Relaxed surfaces of BiFeO3 (Pnma)

Miller indices refer to the conventional cell with roughly a = 5.7 Å, b = 7.8 Å, c = 5.4 Å. A slab's termination, or an adsorbate's site, needn't be the most stable one. Unless it was free, the lattice is the bulk crystal's, which may come from another functional.

A (100) slab with OH added as an adsorbate (Bi8Fe8HO25, net moment 3 μB), relaxed in r2SCAN+U with the first 12 atoms held:
42
Lattice="5.4358 0 0 0 7.8104 0 0 0 25.2087" pbc="T T F"
O 1.72 4.117 6.187
O 1.698 7.63 6.151
Bi 2.635 1.959 6.629
O 4.897 5.861 6.875
Fe 0.14 4.037 7.247
Bi 2.692 5.902 7.195
Fe 0.12 7.704 7.231
O 0.583 1.96 7.266
O 3.778 0.457 8.091
O 3.797 3.416 8.143
O 0.996 4.208 8.934
O 1.02 7.438 8.886
Bi 5.312 2.019 9.59
O 3.204 5.851 9.734
Fe 2.684 3.921 9.891
Fe 2.691 7.809 9.898
O 2.226 1.933 10.058
Bi 5.39 5.981 10.352
O 4.37 0.229 11.022
O 4.326 3.53 11.064
O 1.596 7.487 11.637
O 1.645 4.073 11.695
Bi 2.665 2.041 12.39
Fe 5.416 3.893 12.739
O 4.98 5.841 12.656
Fe 5.418 0.013 12.86
O 0.464 1.928 13.025
Bi 2.669 6.027 13.124
O 3.628 0.225 13.794
O 3.813 3.512 13.835
O 1.108 7.273 14.508
O 1.053 4.223 14.747
Bi 0.013 2.156 15.433
O 3.294 5.921 15.354
Fe 2.86 3.783 15.466
Fe 2.786 0.02 15.562
O 2.253 1.871 15.638
Bi 5.391 5.96 16.094
O 4.319 0.199 16.382
O 4.362 3.747 16.59
O 1.81 7.435 17.092
H 1.816 0.375 17.697

A (100) slab with OH added as an adsorbate (Bi8Fe8HO25, net moment 1 μB), relaxed in r2SCAN+U with the first 12 atoms held:
42
Lattice="5.4358 0 0 0 7.8104 0 0 0 25.2087" pbc="T T F"
O 1.72 4.117 6.187
O 1.698 7.63 6.151
Bi 2.635 1.959 6.629
O 4.897 5.861 6.875
Fe 0.14 4.037 7.247
Bi 2.692 5.902 7.195
Fe 0.12 7.704 7.231
O 0.583 1.96 7.266
O 3.778 0.457 8.091
O 3.797 3.416 8.143
O 0.996 4.208 8.934
O 1.02 7.438 8.886
Bi 5.29 2.01 9.575
O 3.205 5.854 9.719
Fe 2.67 3.932 9.898
Fe 2.67 7.8 9.925
O 2.226 1.93 10.088
Bi 5.369 5.994 10.35
O 4.37 0.226 11.006
O 4.313 3.522 11.067
O 1.662 4.057 11.697
O 1.59 7.496 11.65
Bi 2.639 2.066 12.378
O 4.958 5.831 12.647
Fe 5.409 3.907 12.709
Fe 5.378 0.016 12.847
O 0.465 1.927 13.011
Bi 2.641 6.06 13.224
O 3.653 0.178 13.841
O 3.9 3.466 13.908
O 1.054 7.333 14.514
O 1.165 4.174 14.671
Bi 0.036 2.249 15.364
O 3.205 5.757 15.423
Fe 2.869 3.893 15.512
Fe 2.798 0.22 15.714
O 2.265 2.098 15.794
Bi 0.039 6.223 16.151
O 4.488 0.24 16.531
O 4.233 3.697 16.594
O 1.717 7.364 17.237
H 1.371 0.236 17.822

A (100) slab with OH added as an adsorbate (Bi8Fe8HO25, net moment 1 μB), relaxed in r2SCAN+U with the first 12 atoms held:
42
Lattice="5.4358 0 0 0 7.8104 0 0 0 25.2087" pbc="T T F"
O 1.72 4.117 6.187
O 1.698 7.63 6.151
Bi 2.635 1.959 6.629
O 4.897 5.861 6.875
Fe 0.14 4.037 7.247
Bi 2.692 5.902 7.195
Fe 0.12 7.704 7.231
O 0.583 1.96 7.266
O 3.778 0.457 8.091
O 3.797 3.416 8.143
O 0.996 4.208 8.934
O 1.02 7.438 8.886
Bi 5.308 2.014 9.584
O 3.211 5.85 9.731
Fe 2.681 3.923 9.889
Fe 2.683 7.808 9.911
O 2.223 1.93 10.06
Bi 5.387 5.98 10.348
O 4.38 0.242 11.005
O 4.303 3.492 11.099
O 1.587 7.482 11.636
O 1.638 4.05 11.694
Bi 2.693 2.092 12.372
O 4.957 5.843 12.642
Fe 5.391 0.025 12.836
Fe 0.007 3.938 12.798
O 0.472 1.924 13.124
Bi 2.658 6.071 13.183
O 3.649 0.209 13.788
O 3.829 3.479 13.875
O 1.076 7.293 14.485
O 1.086 4.246 14.646
Bi 0.093 2.214 15.429
O 3.309 5.87 15.417
Fe 2.91 3.898 15.485
Fe 2.845 0.142 15.675
O 2.193 2.037 15.843
Bi 0.085 6.149 16.086
O 4.619 0.358 16.417
O 4.43 3.613 16.592
O 1.835 7.294 17.23
H 1.488 0.183 17.795

A (100) slab with O added as an adsorbate (Bi8Fe8O25), relaxed in r2SCAN+U with the first 12 atoms held:
41
Lattice="5.4358 0 0 0 7.8104 0 0 0 25.2087" pbc="T T F"
O 1.72 4.117 6.187
O 1.698 7.63 6.151
Bi 2.635 1.959 6.629
O 4.897 5.861 6.875
Fe 0.14 4.037 7.247
Bi 2.692 5.902 7.195
Fe 0.12 7.704 7.231
O 0.583 1.96 7.266
O 3.778 0.457 8.091
O 3.797 3.416 8.143
O 0.996 4.208 8.934
O 1.02 7.438 8.886
Bi 5.311 2.014 9.593
O 3.205 5.846 9.736
Fe 2.682 3.922 9.883
Fe 2.7 7.807 9.89
O 2.219 1.93 10.054
Bi 5.394 6.01 10.362
O 4.379 0.221 10.994
O 4.314 3.504 11.078
O 1.652 4.068 11.711
O 1.603 7.475 11.657
Bi 2.675 2.042 12.369
O 4.947 5.833 12.65
Fe 5.413 3.886 12.741
Fe 0.004 0.001 12.937
O 0.478 1.931 13.054
Bi 2.702 6.047 13.128
O 3.676 0.206 13.801
O 3.795 3.477 13.844
O 1.039 7.297 14.602
O 0.955 4.231 14.739
Bi 0.007 2.176 15.44
O 3.333 5.802 15.36
Fe 2.833 3.819 15.456
Fe 2.697 0.118 15.582
O 2.186 2.009 15.719
Bi 5.32 5.738 16.177
O 4.372 3.741 16.626
O 4.442 0.133 16.682
O 3.201 7.701 17.402

A (100) slab with O added as an adsorbate (Bi8Fe8O25, net moment 2 μB), relaxed in r2SCAN+U with the first 12 atoms held:
41
Lattice="5.4358 0 0 0 7.8104 0 0 0 25.2087" pbc="T T F"
O 1.72 4.117 6.187
O 1.698 7.63 6.151
Bi 2.635 1.959 6.629
O 4.897 5.861 6.875
Fe 0.14 4.037 7.247
Bi 2.692 5.902 7.195
Fe 0.12 7.704 7.231
O 0.583 1.96 7.266
O 3.778 0.457 8.091
O 3.797 3.416 8.143
O 0.996 4.208 8.934
O 1.02 7.438 8.886
Bi 5.311 2.011 9.589
O 3.196 5.848 9.743
Fe 2.684 0.003 9.905
Fe 2.682 3.912 9.897
O 2.223 1.931 10.079
Bi 5.381 5.97 10.336
O 4.374 0.227 11.008
O 4.319 3.529 11.062
O 1.603 7.502 11.637
O 1.644 4.062 11.706
Bi 2.645 2.04 12.438
O 4.975 5.837 12.631
Fe 5.404 3.894 12.708
Fe 5.392 0.031 12.831
O 0.445 1.933 13.028
Bi 2.676 6.05 13.113
O 3.624 0.189 13.774
O 3.87 3.517 13.876
O 1.063 7.258 14.456
O 1.07 4.205 14.814
O 3.275 5.943 15.354
O 2.315 1.856 15.462
Bi 0.005 2.262 15.472
Fe 2.896 3.889 15.486
Fe 2.722 0.074 15.606
Bi 0.01 6.128 16.109
O 4.287 0.243 16.395
O 4.327 3.736 16.642
O 1.713 7.568 16.924

A (100) slab with O added as an adsorbate (Bi8Fe8O25, net moment 2 μB), relaxed in r2SCAN+U with the first 12 atoms held:
41
Lattice="5.4358 0 0 0 7.8104 0 0 0 25.2087" pbc="T T F"
O 1.72 4.117 6.187
O 1.698 7.63 6.151
Bi 2.635 1.959 6.629
O 4.897 5.861 6.875
Fe 0.14 4.037 7.247
Bi 2.692 5.902 7.195
Fe 0.12 7.704 7.231
O 0.583 1.96 7.266
O 3.778 0.457 8.091
O 3.797 3.416 8.143
O 0.996 4.208 8.934
O 1.02 7.438 8.886
Bi 5.31 2.025 9.596
O 3.204 5.846 9.738
Fe 2.695 3.914 9.898
Fe 2.68 7.809 9.906
O 2.235 1.94 10.063
Bi 5.383 5.966 10.333
O 4.359 0.233 11.017
O 4.331 3.53 11.086
O 1.592 7.548 11.623
O 1.652 4.046 11.688
Bi 2.651 2.013 12.396
O 4.998 5.842 12.631
Fe 5.409 0.019 12.811
Fe 0.042 3.923 12.768
O 0.44 1.931 13.053
Bi 2.712 5.999 13.137
O 3.63 0.191 13.802
O 3.815 3.498 13.87
O 1.09 7.3 14.454
O 1.147 4.215 14.632
O 3.351 5.717 15.246
Bi 0.077 2.161 15.423
Fe 2.901 3.857 15.395
O 2.281 2.065 15.54
Fe 2.74 0.118 15.577
Bi 0.081 6.197 16.126
O 4.391 0.185 16.387
O 4.178 3.662 16.525
O 1.748 7.562 16.932

A (100) slab with O added as an adsorbate (Bi8Fe8O25, net moment 2 μB), relaxed in r2SCAN+U with the first 12 atoms held:
41
Lattice="5.4358 0 0 0 7.8104 0 0 0 25.2087" pbc="T T F"
O 1.72 4.117 6.187
O 1.698 7.63 6.151
Bi 2.635 1.959 6.629
O 4.897 5.861 6.875
Fe 0.14 4.037 7.247
Bi 2.692 5.902 7.195
Fe 0.12 7.704 7.231
O 0.583 1.96 7.266
O 3.778 0.457 8.091
O 3.797 3.416 8.143
O 0.996 4.208 8.934
O 1.02 7.438 8.886
Bi 5.315 2.022 9.586
O 3.204 5.849 9.749
Fe 2.685 0.001 9.904
Fe 2.692 3.918 9.891
O 2.227 1.934 10.045
Bi 5.401 5.97 10.352
O 4.359 0.249 11.037
O 4.32 3.505 11.086
O 1.568 7.495 11.622
O 1.631 4.054 11.685
Bi 2.69 2.058 12.386
O 4.969 5.849 12.644
Fe 5.401 0.027 12.838
Fe 0.009 3.91 12.8
O 0.463 1.927 13.136
Bi 2.694 6.015 13.126
O 3.595 0.219 13.798
O 3.803 3.501 13.807
O 1.091 7.265 14.477
O 1.05 4.247 14.674
O 3.367 5.823 15.312
Fe 2.924 3.876 15.447
Bi 0.104 2.191 15.498
Fe 2.765 0.059 15.592
O 2.235 1.999 15.707
Bi 0.086 6.14 16.118
O 4.506 0.281 16.344
O 4.441 3.648 16.619
O 1.854 7.404 16.966

A (100) slab with O added as an adsorbate (Bi8Fe8O25), relaxed in r2SCAN+U with the first 12 atoms held:
41
Lattice="5.4358 0 0 0 7.8104 0 0 0 25.2087" pbc="T T F"
O 1.72 4.117 6.187
O 1.698 7.63 6.151
Bi 2.635 1.959 6.629
O 4.897 5.861 6.875
Fe 0.14 4.037 7.247
Bi 2.692 5.902 7.195
Fe 0.12 7.704 7.231
O 0.583 1.96 7.266
O 3.778 0.457 8.091
O 3.797 3.416 8.143
O 0.996 4.208 8.934
O 1.02 7.438 8.886
Bi 5.31 2.015 9.585
O 3.21 5.855 9.724
Fe 2.677 0 9.916
Fe 2.685 3.921 9.895
O 2.223 1.935 10.074
Bi 5.381 5.975 10.339
O 4.362 0.238 11.026
O 4.329 3.529 11.063
O 1.581 7.498 11.629
O 1.668 4.06 11.698
Bi 2.664 2.058 12.402
O 4.964 5.842 12.641
Fe 5.434 3.908 12.733
Fe 5.398 0.029 12.821
O 0.477 1.929 13.037
Bi 2.683 6.022 13.159
O 3.621 0.185 13.841
O 3.893 3.464 13.859
O 1.071 7.318 14.479
O 1.109 4.212 14.695
O 3.255 5.716 15.33
Bi 0.037 2.236 15.404
Fe 2.863 3.88 15.474
Fe 2.704 0.133 15.626
O 2.27 2.113 15.631
Bi 0.056 6.235 16.165
O 4.323 0.193 16.451
O 4.222 3.692 16.574
O 1.701 7.562 16.975

A (100) slab with O added as an adsorbate (Bi8Fe8O25), relaxed in r2SCAN+U with the first 12 atoms held:
41
Lattice="5.4358 0 0 0 7.8104 0 0 0 25.2087" pbc="T T F"
O 1.72 4.117 6.187
O 1.698 7.63 6.151
Bi 2.635 1.959 6.629
O 4.897 5.861 6.875
Fe 0.14 4.037 7.247
Bi 2.692 5.902 7.195
Fe 0.12 7.704 7.231
O 0.583 1.96 7.266
O 3.778 0.457 8.091
O 3.797 3.416 8.143
O 0.996 4.208 8.934
O 1.02 7.438 8.886
Bi 5.315 2.017 9.593
O 3.215 5.854 9.74
Fe 2.683 0.004 9.906
Fe 2.693 3.917 9.887
O 2.22 1.936 10.055
Bi 5.395 5.953 10.342
O 4.368 0.265 11.031
O 4.318 3.504 11.082
O 1.582 7.493 11.624
O 1.641 4.065 11.694
Bi 2.709 2.079 12.384
O 4.974 5.858 12.631
Fe 5.409 0.034 12.813
Fe 0.038 3.944 12.842
Bi 2.686 6.019 13.129
O 0.473 1.932 13.156
O 3.636 0.23 13.804
O 3.815 3.513 13.806
O 1.111 7.287 14.467
O 1.103 4.335 14.633
O 3.41 5.828 15.324
Fe 2.932 3.883 15.44
Bi 0.108 2.111 15.484
Fe 2.801 0.061 15.593
O 2.231 2.059 15.693
Bi 0.128 6.119 16.087
O 4.524 0.307 16.367
O 4.457 3.598 16.538
O 1.898 7.434 16.961

A (100) slab with O2H added as an adsorbate (Bi8Fe8HO26, net moment 3 μB), relaxed in r2SCAN+U with the first 12 atoms held:
43
Lattice="5.4358 0 0 0 7.8104 0 0 0 25.2087" pbc="T T F"
O 1.72 4.117 6.187
O 1.698 7.63 6.151
Bi 2.635 1.959 6.629
O 4.897 5.861 6.875
Fe 0.14 4.037 7.247
Bi 2.692 5.902 7.195
Fe 0.12 7.704 7.231
O 0.583 1.96 7.266
O 3.778 0.457 8.091
O 3.797 3.416 8.143
O 0.996 4.208 8.934
O 1.02 7.438 8.886
Bi 5.312 2.019 9.593
O 3.202 5.85 9.733
Fe 2.691 0.001 9.903
Fe 2.686 3.92 9.891
O 2.225 1.934 10.075
Bi 5.39 5.981 10.347
O 4.374 0.225 11.016
O 4.322 3.531 11.057
O 1.602 7.483 11.63
O 1.645 4.07 11.701
Bi 2.651 2.061 12.41
Fe 5.407 3.896 12.735
O 4.987 5.849 12.655
Fe 5.421 0.019 12.848
O 0.438 1.94 13.016
Bi 2.67 6.038 13.122
O 3.648 0.193 13.804
O 3.786 3.592 13.793
O 1.118 7.313 14.502
O 1.03 4.263 14.734
Fe 2.855 3.785 15.429
O 3.253 5.909 15.403
O 2.29 1.898 15.454
Bi 0.032 2.065 15.469
Fe 2.761 0.06 15.553
Bi 5.357 5.811 16.047
O 4.283 0.234 16.398
O 4.372 3.744 16.561
O 1.759 7.555 17.105
H 0.157 0.54 17.736
O 1.072 0.891 17.667

A (100) slab with O2H added as an adsorbate (Bi8Fe8HO26, net moment 1 μB), relaxed in r2SCAN+U with the first 12 atoms held:
43
Lattice="5.4358 0 0 0 7.8104 0 0 0 25.2087" pbc="T T F"
O 1.72 4.117 6.187
O 1.698 7.63 6.151
Bi 2.635 1.959 6.629
O 4.897 5.861 6.875
Fe 0.14 4.037 7.247
Bi 2.692 5.902 7.195
Fe 0.12 7.704 7.231
O 0.583 1.96 7.266
O 3.778 0.457 8.091
O 3.797 3.416 8.143
O 0.996 4.208 8.934
O 1.02 7.438 8.886
Bi 5.316 2.02 9.597
O 3.205 5.85 9.73
Fe 2.698 3.925 9.873
Fe 2.692 7.806 9.901
O 2.222 1.936 10.059
Bi 5.395 5.982 10.36
O 4.371 0.227 11.02
O 4.322 3.524 11.067
O 1.592 7.463 11.631
O 1.659 4.086 11.707
Bi 2.67 2.069 12.368
O 4.961 5.853 12.658
Fe 5.427 3.899 12.788
Fe 5.433 0.023 12.857
O 0.464 1.937 13.011
Bi 2.659 5.976 13.122
O 3.672 0.239 13.841
O 3.773 3.521 13.801
O 1.112 7.336 14.541
O 1.033 4.333 14.628
Fe 2.854 3.804 15.446
O 3.32 5.789 15.35
Fe 2.771 0.076 15.536
Bi 5.423 2.023 15.474
O 2.203 2.004 15.677
Bi 5.368 5.768 16.072
O 4.317 0.208 16.495
O 4.437 3.694 16.568
O 1.793 7.501 17.171
O 2.566 6.964 18.2
H 3.334 7.576 18.19

A (100) slab with O2H added as an adsorbate (Bi8Fe8HO26, net moment 1 μB), relaxed in r2SCAN+U with the first 12 atoms held:
43
Lattice="5.4358 0 0 0 7.8104 0 0 0 25.2087" pbc="T T F"
O 1.72 4.117 6.187
O 1.698 7.63 6.151
Bi 2.635 1.959 6.629
O 4.897 5.861 6.875
Fe 0.14 4.037 7.247
Bi 2.692 5.902 7.195
Fe 0.12 7.704 7.231
O 0.583 1.96 7.266
O 3.778 0.457 8.091
O 3.797 3.416 8.143
O 0.996 4.208 8.934
O 1.02 7.438 8.886
Bi 5.316 2.016 9.595
O 3.205 5.849 9.73
Fe 2.695 3.924 9.875
Fe 2.695 7.803 9.892
O 2.221 1.935 10.054
Bi 5.391 5.978 10.362
O 4.373 0.231 11.015
O 4.327 3.522 11.071
O 1.599 7.464 11.634
O 1.66 4.094 11.707
Bi 2.68 2.053 12.361
O 4.964 5.848 12.656
Fe 5.425 3.896 12.786
Fe 5.425 0.016 12.875
O 0.488 1.931 13.029
Bi 2.625 5.993 13.115
O 3.655 0.251 13.811
O 3.795 3.485 13.829
O 1.123 7.303 14.522
O 1.044 4.314 14.643
O 3.332 5.806 15.368
Bi 0.03 2.076 15.476
Fe 2.874 3.82 15.456
Fe 2.819 0.078 15.556
O 2.225 2.029 15.819
Bi 5.372 5.812 16.078
O 4.391 0.211 16.427
O 4.448 3.727 16.587
O 1.803 7.553 17.183
H 2.406 1.257 18.07
O 2.31 0.32 18.331

A (100) slab with O2H added as an adsorbate (Bi8Fe8HO26, net moment 1 μB), relaxed in r2SCAN+U with the first 12 atoms held:
43
Lattice="5.4358 0 0 0 7.8104 0 0 0 25.2087" pbc="T T F"
O 1.72 4.117 6.187
O 1.698 7.63 6.151
Bi 2.635 1.959 6.629
O 4.897 5.861 6.875
Fe 0.14 4.037 7.247
Bi 2.692 5.902 7.195
Fe 0.12 7.704 7.231
O 0.583 1.96 7.266
O 3.778 0.457 8.091
O 3.797 3.416 8.143
O 0.996 4.208 8.934
O 1.02 7.438 8.886
Bi 5.314 2.014 9.592
O 3.202 5.847 9.733
Fe 2.686 3.926 9.881
Fe 2.695 7.804 9.898
O 2.22 1.931 10.057
Bi 5.394 6.001 10.364
O 4.376 0.222 11.002
O 4.311 3.507 11.078
O 1.599 7.469 11.648
O 1.649 4.073 11.71
Bi 2.667 2.057 12.365
Fe 5.407 3.888 12.749
O 4.941 5.831 12.65
Fe 5.416 0.011 12.903
O 0.471 1.935 13.028
Bi 2.675 6.037 13.142
O 3.673 0.21 13.829
O 3.789 3.488 13.847
O 1.038 7.305 14.559
O 0.993 4.246 14.714
Bi 0.006 2.137 15.443
O 3.295 5.818 15.386
Fe 2.842 3.817 15.47
Fe 2.687 0.112 15.589
O 2.193 1.997 15.762
Bi 5.345 5.755 16.118
O 4.403 0.227 16.641
O 4.4 3.73 16.613
O 1.834 7.316 17.331
H 4.065 0.212 17.564
O 2.569 7.34 18.412

A (100) slab with O2H added as an adsorbate (Bi8Fe8HO26, net moment 3 μB), relaxed in r2SCAN+U with the first 12 atoms held:
43
Lattice="5.4358 0 0 0 7.8104 0 0 0 25.2087" pbc="T T F"
O 1.72 4.117 6.187
O 1.698 7.63 6.151
Bi 2.635 1.959 6.629
O 4.897 5.861 6.875
Fe 0.14 4.037 7.247
Bi 2.692 5.902 7.195
Fe 0.12 7.704 7.231
O 0.583 1.96 7.266
O 3.778 0.457 8.091
O 3.797 3.416 8.143
O 0.996 4.208 8.934
O 1.02 7.438 8.886
Bi 5.309 2.017 9.587
O 3.207 5.855 9.736
Fe 2.689 0.007 9.9
Fe 2.678 3.919 9.902
O 2.218 1.935 10.071
Bi 5.381 5.975 10.34
O 4.376 0.241 11.016
O 4.321 3.527 11.066
O 1.6 7.496 11.64
O 1.641 4.081 11.699
Bi 2.661 2.04 12.41
O 4.976 5.844 12.643
Fe 5.413 3.9 12.746
Fe 5.42 0.016 12.848
O 0.461 1.939 13.063
Bi 2.667 6.019 13.108
O 3.649 0.22 13.778
O 3.8 3.537 13.819
O 1.118 7.28 14.51
O 1.044 4.252 14.739
O 3.309 5.945 15.339
Bi 0.033 2.123 15.449
Fe 2.801 0.024 15.54
Fe 2.853 3.782 15.453
O 2.266 1.893 15.574
Bi 5.38 5.911 16.083
O 4.304 0.229 16.432
O 4.375 3.784 16.552
O 1.805 7.604 17.099
O 2.415 6.713 18.027
H 3.13 7.278 18.363

A (100) slab with OH added as an adsorbate (Bi8Fe8HO25, net moment 3 μB), relaxed in r2SCAN+U with the first 12 atoms held:
42
Lattice="5.4358 0 0 0 7.8104 0 0 0 25.2087" pbc="T T F"
O 1.72 4.117 6.187
O 1.698 7.63 6.151
Bi 2.635 1.959 6.629
O 4.897 5.861 6.875
Fe 0.14 4.037 7.247
Bi 2.692 5.902 7.195
Fe 0.12 7.704 7.231
O 0.583 1.96 7.266
O 3.778 0.457 8.091
O 3.797 3.416 8.143
O 0.996 4.208 8.934
O 1.02 7.438 8.886
Bi 5.308 1.983 9.595
O 3.208 5.84 9.722
Fe 2.703 3.907 9.854
Fe 2.673 7.789 9.949
O 2.223 1.936 10.081
Bi 5.391 5.96 10.333
O 4.38 0.238 11.017
O 4.311 3.509 11.081
O 1.592 7.48 11.603
O 1.662 4.077 11.713
Bi 2.681 2.083 12.386
O 4.973 5.86 12.65
Fe 5.399 3.898 12.804
Fe 0.063 7.788 12.777
O 0.461 1.959 13.015
Bi 2.673 5.707 13.198
O 3.657 3.687 13.804
O 3.892 0.451 13.94
O 1.052 4.388 14.511
O 1.202 7.522 14.6
O 3.299 5.941 15.33
Fe 2.912 0.03 15.438
Bi 0.054 1.723 15.354
O 2.276 1.85 15.682
Fe 2.809 3.72 15.695
Bi 0.04 5.517 16.12
O 4.513 3.669 16.515
O 4.19 0.228 16.555
O 1.762 4.384 17.222
H 1.45 3.717 17.842

A (100) slab with OH added as an adsorbate (Bi8Fe8HO25, net moment 1 μB), relaxed in r2SCAN+U with the first 12 atoms held:
42
Lattice="5.4358 0 0 0 7.8104 0 0 0 25.2087" pbc="T T F"
O 1.72 4.117 6.187
O 1.698 7.63 6.151
Bi 2.635 1.959 6.629
O 4.897 5.861 6.875
Fe 0.14 4.037 7.247
Bi 2.692 5.902 7.195
Fe 0.12 7.704 7.231
O 0.583 1.96 7.266
O 3.778 0.457 8.091
O 3.797 3.416 8.143
O 0.996 4.208 8.934
O 1.02 7.438 8.886
Bi 5.312 1.97 9.588
O 3.206 5.834 9.724
Fe 2.707 3.902 9.846
Fe 2.673 7.781 9.951
O 2.212 1.934 10.07
Bi 5.405 5.964 10.344
O 4.374 0.251 11.009
O 4.303 3.482 11.095
O 1.573 7.443 11.609
O 1.653 4.108 11.725
Bi 2.707 2.061 12.379
O 4.926 5.842 12.648
Fe 5.385 3.888 12.816
Fe 0.027 7.783 12.811
O 0.474 1.961 13.076
Bi 2.648 5.688 13.195
O 3.632 3.66 13.794
O 3.866 0.415 13.867
O 1.058 4.399 14.506
O 1.098 7.501 14.606
Bi 0.073 1.684 15.4
O 3.282 5.838 15.444
Fe 2.919 0.031 15.465
Fe 2.803 3.779 15.714
O 2.176 1.907 15.813
Bi 0.062 5.527 16.104
O 4.567 3.544 16.427
O 4.448 0.295 16.603
O 1.764 4.381 17.269
H 1.424 3.651 17.795

A (100) slab with OH added as an adsorbate (Bi8Fe8HO25, net moment 1 μB), relaxed in r2SCAN+U with the first 12 atoms held:
42
Lattice="5.4358 0 0 0 7.8104 0 0 0 25.2087" pbc="T T F"
O 1.72 4.117 6.187
O 1.698 7.63 6.151
Bi 2.635 1.959 6.629
O 4.897 5.861 6.875
Fe 0.14 4.037 7.247
Bi 2.692 5.902 7.195
Fe 0.12 7.704 7.231
O 0.583 1.96 7.266
O 3.778 0.457 8.091
O 3.797 3.416 8.143
O 0.996 4.208 8.934
O 1.02 7.438 8.886
Bi 5.296 1.982 9.584
O 3.217 5.845 9.714
Fe 2.695 3.912 9.87
Fe 2.662 7.786 9.949
O 2.216 1.942 10.091
Bi 5.383 5.926 10.335
O 4.373 0.256 11.007
O 4.319 3.533 11.072
O 1.597 7.487 11.618
O 1.663 4.113 11.715
Bi 2.667 2.054 12.386
O 4.947 5.857 12.644
Fe 0.008 0.002 12.733
Fe 5.384 3.896 12.817
O 0.486 1.973 13
Bi 2.644 5.696 13.211
O 3.635 3.682 13.826
O 3.939 0.439 13.915
O 1.049 4.376 14.52
O 1.185 7.527 14.636
Bi 0.034 1.664 15.356
O 3.223 5.949 15.405
Fe 2.886 0.016 15.491
Fe 2.784 3.687 15.714
O 2.265 1.803 15.782
Bi 0.035 5.492 16.141
O 4.483 3.658 16.512
O 4.235 0.212 16.593
O 1.722 4.358 17.244
H 1.386 3.691 17.852

A (100) slab with OH added as an adsorbate (Bi8Fe8HO25, net moment 1 μB), relaxed in r2SCAN+U with the first 12 atoms held:
42
Lattice="5.4358 0 0 0 7.8104 0 0 0 25.2087" pbc="T T F"
O 1.72 4.117 6.187
O 1.698 7.63 6.151
Bi 2.635 1.959 6.629
O 4.897 5.861 6.875
Fe 0.14 4.037 7.247
Bi 2.692 5.902 7.195
Fe 0.12 7.704 7.231
O 0.583 1.96 7.266
O 3.778 0.457 8.091
O 3.797 3.416 8.143
O 0.996 4.208 8.934
O 1.02 7.438 8.886
Bi 5.309 1.976 9.586
O 3.212 5.841 9.731
Fe 2.695 3.907 9.858
Fe 2.671 7.789 9.948
O 2.207 1.938 10.074
Bi 5.399 5.971 10.348
O 4.374 0.257 11.01
O 4.306 3.479 11.102
O 1.568 7.465 11.615
O 1.653 4.113 11.717
Bi 2.72 2.056 12.384
O 4.943 5.844 12.648
Fe 5.402 3.896 12.821
Fe 0.034 7.791 12.823
O 0.486 1.967 13.117
Bi 2.666 5.699 13.179
O 3.854 0.406 13.85
O 3.634 3.659 13.797
O 1.075 4.425 14.506
O 1.099 7.489 14.634
Bi 0.103 1.717 15.433
O 3.315 5.855 15.41
Fe 2.943 0.035 15.458
Fe 2.838 3.791 15.703
O 2.196 1.919 15.848
Bi 0.092 5.578 16.089
O 4.609 3.559 16.408
O 4.457 0.318 16.615
O 1.83 4.455 17.255
H 1.49 3.759 17.827

A (100) slab with O added as an adsorbate (Bi8Fe8O25, net moment 2 μB), relaxed in r2SCAN+U with the first 12 atoms held:
41
Lattice="5.4358 0 0 0 7.8104 0 0 0 25.2087" pbc="T T F"
O 1.72 4.117 6.187
O 1.698 7.63 6.151
Bi 2.635 1.959 6.629
O 4.897 5.861 6.875
Fe 0.14 4.037 7.247
Bi 2.692 5.902 7.195
Fe 0.12 7.704 7.231
O 0.583 1.96 7.266
O 3.778 0.457 8.091
O 3.797 3.416 8.143
O 0.996 4.208 8.934
O 1.02 7.438 8.886
Bi 5.32 1.988 9.598
O 3.201 5.838 9.734
Fe 2.695 3.902 9.858
Fe 2.686 7.8 9.938
O 2.221 1.932 10.066
Bi 5.402 5.99 10.332
O 4.38 0.225 11.011
O 4.296 3.487 11.107
O 1.577 7.481 11.599
O 1.648 4.058 11.692
Bi 2.696 2.095 12.408
O 4.992 5.841 12.641
Fe 5.421 3.886 12.773
Fe 0.095 7.783 12.833
O 0.429 1.949 13.056
Bi 2.742 5.797 13.133
O 3.78 0.316 13.812
O 3.643 3.676 13.823
O 1.068 4.372 14.49
O 1.168 7.465 14.593
O 3.353 5.967 15.255
Fe 2.917 0.05 15.373
Bi 0.082 1.84 15.41
O 2.293 1.825 15.506
Fe 2.729 3.811 15.596
Bi 0.062 5.522 16.122
O 4.23 0.247 16.455
O 4.355 3.726 16.456
O 1.721 4.126 16.947

A (100) slab with O added as an adsorbate (Bi8Fe8O25, net moment 2 μB), relaxed in r2SCAN+U with the first 12 atoms held:
41
Lattice="5.4358 0 0 0 7.8104 0 0 0 25.2087" pbc="T T F"
O 1.72 4.117 6.187
O 1.698 7.63 6.151
Bi 2.635 1.959 6.629
O 4.897 5.861 6.875
Fe 0.14 4.037 7.247
Bi 2.692 5.902 7.195
Fe 0.12 7.704 7.231
O 0.583 1.96 7.266
O 3.778 0.457 8.091
O 3.797 3.416 8.143
O 0.996 4.208 8.934
O 1.02 7.438 8.886
Bi 5.312 1.977 9.597
O 3.2 5.834 9.729
Fe 2.699 3.901 9.855
Fe 2.675 7.791 9.953
O 2.212 1.931 10.092
Bi 5.397 5.984 10.326
O 4.383 0.227 10.993
O 4.29 3.485 11.105
O 1.576 7.447 11.604
O 1.661 4.072 11.723
Bi 2.682 2.089 12.422
O 4.957 5.837 12.637
Fe 5.396 3.895 12.776
Fe 0.058 7.788 12.818
O 0.429 1.954 13.034
Bi 2.705 5.758 13.154
O 3.862 0.293 13.835
O 3.637 3.671 13.832
O 1.011 4.347 14.503
O 1.173 7.51 14.604
Fe 2.858 0.093 15.406
Bi 0.052 1.862 15.377
O 3.241 5.783 15.365
O 2.276 1.934 15.5
Fe 2.733 3.887 15.604
Bi 0.067 5.438 16.181
O 4.171 0.252 16.501
O 4.35 3.653 16.453
O 1.73 4.136 16.953
